Relaxed structures from a DFT study of O2 adsorbed on Ru(0001) precovered with 9.8 O per nm²

They can include metastable forms and reference structures, such as a clean host or a free molecule. Learned potentials proposed many of the starting structures, and made any amorphous part.

A slab (O12Ru64), relaxed in rev-vdW-DF2 with the first 32 atoms held:
76
Lattice="10.8425 0 0 -5.4212 9.3898 0 0 0 22.5" pbc="T T F"
Ru 0 1.565 6
Ru 2.711 1.565 6
Ru 5.421 1.565 6
Ru 8.132 1.565 6
Ru -1.355 3.912 6
Ru 1.355 3.912 6
Ru 4.066 3.912 6
Ru 6.777 3.912 6
Ru -2.711 6.26 6
Ru 0 6.26 6
Ru 2.711 6.26 6
Ru 5.421 6.26 6
Ru -4.066 8.607 6
Ru -1.355 8.607 6
Ru 1.355 8.607 6
Ru 4.066 8.607 6
Ru 1.355 0.783 8.138
Ru 4.066 0.783 8.138
Ru 6.777 0.783 8.138
Ru 9.487 0.783 8.138
Ru 0 3.13 8.138
Ru 2.711 3.13 8.138
Ru 5.421 3.13 8.138
Ru 8.132 3.13 8.138
Ru -1.355 5.477 8.138
Ru 1.355 5.477 8.138
Ru 4.066 5.477 8.138
Ru 6.777 5.477 8.138
Ru -2.711 7.825 8.138
Ru 0 7.825 8.138
Ru 2.711 7.825 8.138
Ru 5.421 7.825 8.138
Ru 5.412 1.563 10.246
Ru 8.138 1.565 10.245
Ru -1.366 8.615 10.239
Ru 4.071 8.612 10.239
Ru -0.017 1.566 10.269
Ru 2.725 1.563 10.265
Ru -1.37 3.923 10.256
Ru 1.349 3.92 10.296
Ru 4.073 3.928 10.26
Ru 6.771 3.909 10.333
Ru -0.019 6.244 10.264
Ru 2.729 6.243 10.262
Ru -2.698 6.255 10.26
Ru 5.403 6.254 10.263
Ru -4.071 8.59 10.29
Ru 1.349 8.612 10.339
Ru 1.358 0.799 12.334
Ru 4.048 0.753 12.396
Ru 6.774 0.778 12.397
Ru 9.501 0.754 12.396
Ru 0.082 3.09 12.44
Ru 2.623 3.09 12.432
Ru 5.411 3.125 12.42
Ru 8.139 3.127 12.419
Ru 1.355 5.506 12.398
Ru 6.778 5.469 12.419
Ru 0.007 7.839 12.431
Ru 2.698 7.838 12.426
Ru 5.437 7.848 12.422
Ru -2.731 7.851 12.422
Ru -1.354 5.446 12.477
Ru 4.062 5.449 12.479
O 5.411 1.549 13.636
O 8.138 1.55 13.636
O -1.313 3.833 13.659
O 4.021 3.832 13.654
O -2.753 6.264 13.66
O 0.037 6.265 13.662
O 2.672 6.266 13.665
O 5.466 6.261 13.66
O -1.398 8.638 13.674
O 4.104 8.637 13.671
O 1.355 2.679 14.091
O 1.356 1.252 14.266

A slab (O12Ru64), relaxed in rev-vdW-DF2 with the first 32 atoms held:
76
Lattice="10.8425 0 0 -5.4212 9.3898 0 0 0 22.5" pbc="T T F"
Ru 0 1.565 6
Ru 2.711 1.565 6
Ru 5.421 1.565 6
Ru 8.132 1.565 6
Ru -1.355 3.912 6
Ru 1.355 3.912 6
Ru 4.066 3.912 6
Ru 6.777 3.912 6
Ru -2.711 6.26 6
Ru 0 6.26 6
Ru 2.711 6.26 6
Ru 5.421 6.26 6
Ru -4.066 8.607 6
Ru -1.355 8.607 6
Ru 1.355 8.607 6
Ru 4.066 8.607 6
Ru 1.355 0.783 8.138
Ru 4.066 0.783 8.138
Ru 6.777 0.783 8.138
Ru 9.487 0.783 8.138
Ru 0 3.13 8.138
Ru 2.711 3.13 8.138
Ru 5.421 3.13 8.138
Ru 8.132 3.13 8.138
Ru -1.355 5.477 8.138
Ru 1.355 5.477 8.138
Ru 4.066 5.477 8.138
Ru 6.777 5.477 8.138
Ru -2.711 7.825 8.138
Ru 0 7.825 8.138
Ru 2.711 7.825 8.138
Ru 5.421 7.825 8.138
Ru -2.715 6.264 10.239
Ru 2.709 6.267 10.243
Ru 2.706 1.55 10.254
Ru -0.005 1.563 10.283
Ru 5.418 1.569 10.27
Ru 8.133 1.55 10.254
Ru -1.369 3.928 10.289
Ru 1.364 3.928 10.288
Ru 4.07 3.909 10.258
Ru 6.769 3.914 10.258
Ru -0.001 6.237 10.255
Ru 5.419 6.258 10.333
Ru -4.069 8.621 10.252
Ru -1.368 8.614 10.287
Ru 1.363 8.608 10.286
Ru 4.058 8.621 10.251
Ru -0.001 7.819 12.347
Ru 4.078 0.729 12.427
Ru 6.767 0.729 12.426
Ru 2.706 3.131 12.425
Ru 8.133 3.133 12.426
Ru 0.001 3.186 12.358
Ru -1.275 5.444 12.43
Ru 1.27 5.443 12.43
Ru 4.077 5.474 12.412
Ru 6.766 5.473 12.408
Ru 5.418 7.807 12.428
Ru -2.719 7.853 12.388
Ru 2.715 7.856 12.389
Ru 1.38 0.786 12.475
Ru 9.459 0.786 12.478
Ru 5.422 3.164 12.501
O 0.001 1.711 13.637
O -2.667 6.267 13.583
O 2.664 6.267 13.581
O 5.424 1.453 13.662
O 2.746 1.566 13.666
O 8.098 1.57 13.67
O 4.013 3.963 13.69
O 6.826 3.966 13.692
O -4.056 8.556 13.681
O 4.055 8.556 13.684
O 0 5.761 14.076
O -0.002 7.192 14.239

A slab (O12Ru64), relaxed in rev-vdW-DF2 with the first 32 atoms held:
76
Lattice="10.8425 0 0 -5.4212 9.3898 0 0 0 22.5" pbc="T T F"
Ru 0 1.565 6
Ru 2.711 1.565 6
Ru 5.421 1.565 6
Ru 8.132 1.565 6
Ru -1.355 3.912 6
Ru 1.355 3.912 6
Ru 4.066 3.912 6
Ru 6.777 3.912 6
Ru -2.711 6.26 6
Ru 0 6.26 6
Ru 2.711 6.26 6
Ru 5.421 6.26 6
Ru -4.066 8.607 6
Ru -1.355 8.607 6
Ru 1.355 8.607 6
Ru 4.066 8.607 6
Ru 1.355 0.783 8.138
Ru 4.066 0.783 8.138
Ru 6.777 0.783 8.138
Ru 9.487 0.783 8.138
Ru 0 3.13 8.138
Ru 2.711 3.13 8.138
Ru 5.421 3.13 8.138
Ru 8.132 3.13 8.138
Ru -1.355 5.477 8.138
Ru 1.355 5.477 8.138
Ru 4.066 5.477 8.138
Ru 6.777 5.477 8.138
Ru -2.711 7.825 8.138
Ru 0 7.825 8.138
Ru 2.711 7.825 8.138
Ru 5.421 7.825 8.138
Ru 5.41 1.577 10.239
Ru 8.132 1.571 10.235
Ru -1.368 3.929 10.249
Ru 4.081 3.932 10.241
Ru 2.711 6.251 10.243
Ru 4.066 8.61 10.238
Ru -0.013 1.572 10.306
Ru 2.713 1.57 10.279
Ru 1.345 3.915 10.3
Ru 6.767 3.905 10.296
Ru -0.02 6.249 10.257
Ru -2.704 6.271 10.277
Ru 5.396 6.268 10.304
Ru -4.069 8.591 10.26
Ru -1.374 8.603 10.252
Ru 1.35 8.607 10.334
Ru 4.084 0.747 12.382
Ru 6.772 0.782 12.398
Ru 9.457 0.764 12.404
Ru 1.383 0.87 12.418
Ru 2.668 3.067 12.429
Ru 8.114 3.115 12.391
Ru 5.435 3.168 12.421
Ru 1.339 5.498 12.404
Ru 4.09 5.469 12.423
Ru 6.717 5.451 12.373
Ru 0.013 7.829 12.426
Ru 2.707 7.819 12.402
Ru 5.404 7.835 12.408
Ru 0.05 3.093 12.508
Ru -1.368 5.467 12.47
Ru -2.727 7.842 12.473
O 5.417 1.579 13.629
O -1.404 3.878 13.636
O 4.057 3.906 13.644
O -2.863 6.186 13.646
O 2.72 6.245 13.643
O -4.115 8.668 13.634
O 8.115 1.56 13.653
O 0.033 6.265 13.679
O -1.325 8.637 13.68
O 4.052 8.601 13.663
O 1.886 2.049 14.088
O 0.685 2.749 14.373

A slab (O12Ru64), relaxed in rev-vdW-DF2 with the first 32 atoms held:
76
Lattice="10.8425 0 0 -5.4212 9.3898 0 0 0 22.5" pbc="T T F"
Ru 0 1.565 6
Ru 2.711 1.565 6
Ru 5.421 1.565 6
Ru 8.132 1.565 6
Ru -1.355 3.912 6
Ru 1.355 3.912 6
Ru 4.066 3.912 6
Ru 6.777 3.912 6
Ru -2.711 6.26 6
Ru 0 6.26 6
Ru 2.711 6.26 6
Ru 5.421 6.26 6
Ru -4.066 8.607 6
Ru -1.355 8.607 6
Ru 1.355 8.607 6
Ru 4.066 8.607 6
Ru 1.355 0.783 8.138
Ru 4.066 0.783 8.138
Ru 6.777 0.783 8.138
Ru 9.487 0.783 8.138
Ru 0 3.13 8.138
Ru 2.711 3.13 8.138
Ru 5.421 3.13 8.138
Ru 8.132 3.13 8.138
Ru -1.355 5.477 8.138
Ru 1.355 5.477 8.138
Ru 4.066 5.477 8.138
Ru 6.777 5.477 8.138
Ru -2.711 7.825 8.138
Ru 0 7.825 8.138
Ru 2.711 7.825 8.138
Ru 5.421 7.825 8.138
Ru 6.781 3.922 10.245
Ru -1.365 8.615 10.239
Ru -0.023 1.554 10.275
Ru 2.706 1.565 10.271
Ru 5.394 1.568 10.302
Ru 8.152 1.559 10.264
Ru -1.36 3.896 10.264
Ru 1.354 3.909 10.274
Ru 4.046 3.925 10.251
Ru -2.729 6.282 10.29
Ru 0.008 6.271 10.264
Ru 2.702 6.26 10.268
Ru 5.423 6.266 10.266
Ru -4.07 8.609 10.279
Ru 1.347 8.6 10.263
Ru 4.077 8.625 10.265
Ru -1.374 5.443 12.338
Ru 4.132 0.759 12.423
Ru 6.74 0.805 12.351
Ru 5.403 3.113 12.435
Ru 0.003 3.221 12.421
Ru 2.732 3.163 12.401
Ru 8.123 3.157 12.394
Ru 4.036 5.454 12.425
Ru 6.815 5.489 12.43
Ru -2.7 7.802 12.438
Ru 0.067 7.834 12.42
Ru 2.614 7.756 12.392
Ru 1.343 0.806 12.479
Ru 9.461 0.796 12.477
Ru 1.29 5.512 12.514
Ru 5.409 7.802 12.47
O 2.766 1.605 13.627
O 8.018 1.571 13.628
O 5.41 6.222 13.646
O 3.956 8.553 13.629
O -0.023 1.677 13.662
O 4.03 3.922 13.683
O 6.825 3.926 13.652
O -4.043 8.571 13.675
O -1.296 8.553 13.661
O 1.35 7.062 13.789
O 0.3 4.482 14.079
O -0.933 5.211 14.257

A slab (O12Ru64), relaxed in rev-vdW-DF2 with the first 32 atoms held:
76
Lattice="10.8425 0 0 -5.4212 9.3898 0 0 0 22.5" pbc="T T F"
Ru 0 1.565 6
Ru 2.711 1.565 6
Ru 5.421 1.565 6
Ru 8.132 1.565 6
Ru -1.355 3.912 6
Ru 1.355 3.912 6
Ru 4.066 3.912 6
Ru 6.777 3.912 6
Ru -2.711 6.26 6
Ru 0 6.26 6
Ru 2.711 6.26 6
Ru 5.421 6.26 6
Ru -4.066 8.607 6
Ru -1.355 8.607 6
Ru 1.355 8.607 6
Ru 4.066 8.607 6
Ru 1.355 0.783 8.138
Ru 4.066 0.783 8.138
Ru 6.777 0.783 8.138
Ru 9.487 0.783 8.138
Ru 0 3.13 8.138
Ru 2.711 3.13 8.138
Ru 5.421 3.13 8.138
Ru 8.132 3.13 8.138
Ru -1.355 5.477 8.138
Ru 1.355 5.477 8.138
Ru 4.066 5.477 8.138
Ru 6.777 5.477 8.138
Ru -2.711 7.825 8.138
Ru 0 7.825 8.138
Ru 2.711 7.825 8.138
Ru 5.421 7.825 8.138
Ru 2.716 6.254 10.244
Ru -1.372 8.613 10.241
Ru 4.071 8.613 10.238
Ru -0.018 1.567 10.265
Ru 2.722 1.563 10.255
Ru 5.409 1.576 10.262
Ru 8.139 1.571 10.263
Ru -1.377 3.921 10.284
Ru 1.351 3.921 10.301
Ru 4.079 3.913 10.252
Ru 6.771 3.896 10.281
Ru -0.017 6.249 10.265
Ru -2.708 6.266 10.263
Ru 5.414 6.252 10.297
Ru -4.063 8.588 10.261
Ru 1.357 8.605 10.339
Ru 1.365 0.803 12.322
Ru 6.786 0.746 12.42
Ru 4.051 0.762 12.39
Ru 9.498 0.767 12.4
Ru 0.09 3.086 12.439
Ru 2.627 3.09 12.432
Ru 1.346 5.509 12.404
Ru 4.069 5.456 12.409
Ru 6.74 5.518 12.428
Ru -2.774 7.841 12.43
Ru 0.015 7.834 12.429
Ru 2.722 7.823 12.405
Ru 5.465 7.807 12.36
Ru 5.393 3.131 12.474
Ru 8.159 3.102 12.493
Ru -1.34 5.467 12.503
O 5.393 1.506 13.645
O 2.728 6.266 13.642
O -1.414 8.632 13.645
O 4.187 8.572 13.623
O 8.159 1.479 13.68
O -1.257 3.843 13.673
O 3.98 3.894 13.652
O 6.75 3.963 13.664
O -2.803 6.314 13.682
O 0.053 6.287 13.689
O 1.365 2.692 14.085
O 1.38 1.261 14.251
